Relaxed crystal structures

MgSc2O4 (Fd-3m), relaxed in r2SCAN0:
{"group": "Fd-3m", "origin": 2, "cell": {"a": 8.711}, "sites": [["Mg", "8a", 0.125, 0.125, 0.125], ["Sc", "16d", 0.5, 0.5, 0.5], ["O", "32e", 0.259, 0.259, 0.259]]}

Mg7Sc16SbO32 (P-43m), relaxed in r2SCAN0:
{"group": "P-43m", "cell": {"a": 8.754}, "sites": [["Mg", "3c", 0, 0.5, 0.5], ["Mg", "4e", 0.2506, 0.2506, 0.2506], ["Sc", "4e", 0.6241, 0.6241, 0.6241], ["Sc", "12i", 0.1276, 0.1276, 0.6189], ["Sb", "1a", 0, 0, 0], ["O", "4e", 0.3838, 0.3838, 0.3838], ["O", "4e", 0.8587, 0.8587, 0.8587], ["O", "12i", 0.115, 0.115, 0.3814], ["O", "12i", 0.3675, 0.3675, 0.8656]]}

Mg7PdSc16O32 (P-43m), relaxed in r2SCAN0:
{"group": "P-43m", "cell": {"a": 8.737}, "sites": [["Mg", "3c", 0, 0.5, 0.5], ["Mg", "4e", 0.2496, 0.2496, 0.2496], ["Pd", "1a", 0, 0, 0], ["Sc", "4e", 0.6246, 0.6246, 0.6246], ["Sc", "12i", 0.1262, 0.1262, 0.6226], ["O", "4e", 0.384, 0.384, 0.384], ["O", "4e", 0.8589, 0.8589, 0.8589], ["O", "12i", 0.1155, 0.1155, 0.383], ["O", "12i", 0.3671, 0.3671, 0.8654]]}

Mg7Sc16VO32 (P-43m), relaxed in r2SCAN0:
{"group": "P-43m", "cell": {"a": 8.725}, "sites": [["Mg", "3c", 0, 0.5, 0.5], ["Mg", "4e", 0.25, 0.25, 0.25], ["Sc", "4e", 0.6248, 0.6248, 0.6248], ["Sc", "12i", 0.1257, 0.1257, 0.6237], ["V", "1a", 0, 0, 0], ["O", "4e", 0.384, 0.384, 0.384], ["O", "4e", 0.862, 0.862, 0.862], ["O", "12i", 0.1157, 0.1157, 0.3833], ["O", "12i", 0.3667, 0.3667, 0.8656]]}

Mg7Sc16CrO32 (P-43m), relaxed in r2SCAN:
{"group": "P-43m", "cell": {"a": 8.755}, "sites": [["Mg", "3c", 0, 0.5, 0.5], ["Mg", "4e", 0.2497, 0.2497, 0.2497], ["Sc", "4e", 0.6249, 0.6249, 0.6249], ["Sc", "12i", 0.1254, 0.1254, 0.6241], ["Cr", "1a", 0, 0, 0], ["O", "4e", 0.3838, 0.3838, 0.3838], ["O", "4e", 0.8642, 0.8642, 0.8642], ["O", "12i", 0.116, 0.116, 0.3836], ["O", "12i", 0.3665, 0.3665, 0.866]]}

PbMg7Sc16O32 (P-43m), relaxed in r2SCAN0:
{"group": "P-43m", "cell": {"a": 8.779}, "sites": [["Pb", "1a", 0, 0, 0], ["Mg", "3c", 0, 0.5, 0.5], ["Mg", "4e", 0.2498, 0.2498, 0.2498], ["Sc", "4e", 0.6239, 0.6239, 0.6239], ["Sc", "12i", 0.1285, 0.1285, 0.6192], ["O", "4e", 0.3842, 0.3842, 0.3842], ["O", "4e", 0.8491, 0.8491, 0.8491], ["O", "12i", 0.1144, 0.1144, 0.3808], ["O", "12i", 0.3693, 0.3693, 0.8642]]}

Mg7MnSc16O32 (P-43m), relaxed in r2SCAN0:
{"group": "P-43m", "cell": {"a": 8.723}, "sites": [["Mg", "3c", 0, 0.5, 0.5], ["Mg", "4e", 0.2499, 0.2499, 0.2499], ["Mn", "1a", 0, 0, 0], ["Sc", "4e", 0.6248, 0.6248, 0.6248], ["Sc", "12i", 0.1256, 0.1256, 0.6239], ["O", "4e", 0.384, 0.384, 0.384], ["O", "4e", 0.8628, 0.8628, 0.8628], ["O", "12i", 0.1158, 0.1158, 0.3835], ["O", "12i", 0.3666, 0.3666, 0.8657]]}

Mg7ZnSc16O32 (P-43m), relaxed in r2SCAN0:
{"group": "P-43m", "cell": {"a": 8.708}, "sites": [["Mg", "3c", 0, 0.5, 0.5], ["Mg", "4e", 0.2496, 0.2496, 0.2496], ["Zn", "1a", 0, 0, 0], ["Sc", "4e", 0.625, 0.625, 0.625], ["Sc", "12i", 0.1248, 0.1248, 0.625], ["O", "4e", 0.3838, 0.3838, 0.3838], ["O", "4e", 0.8664, 0.8664, 0.8664], ["O", "12i", 0.116, 0.116, 0.3842], ["O", "12i", 0.3659, 0.3659, 0.8661]]}

CuMg7Sc16O32 (P-43m), relaxed in r2SCAN0:
{"group": "P-43m", "cell": {"a": 8.708}, "sites": [["Cu", "1a", 0, 0, 0], ["Mg", "3c", 0, 0.5, 0.5], ["Mg", "4e", 0.2495, 0.2495, 0.2495], ["Sc", "4e", 0.625, 0.625, 0.625], ["Sc", "12i", 0.1248, 0.1248, 0.625], ["O", "4e", 0.3838, 0.3838, 0.3838], ["O", "4e", 0.8666, 0.8666, 0.8666], ["O", "12i", 0.1161, 0.1161, 0.3843], ["O", "12i", 0.3658, 0.3658, 0.8662]]}

Mg7NiSc16O32 (P-43m), relaxed in r2SCAN0:
{"group": "P-43m", "cell": {"a": 8.71}, "sites": [["Mg", "3c", 0, 0.5, 0.5], ["Mg", "4e", 0.2496, 0.2496, 0.2496], ["Ni", "1a", 0, 0, 0], ["Sc", "4e", 0.625, 0.625, 0.625], ["Sc", "12i", 0.1249, 0.1249, 0.6249], ["O", "4e", 0.3839, 0.3839, 0.3839], ["O", "4e", 0.866, 0.866, 0.866], ["O", "12i", 0.116, 0.116, 0.3841], ["O", "12i", 0.3659, 0.3659, 0.8661]]}
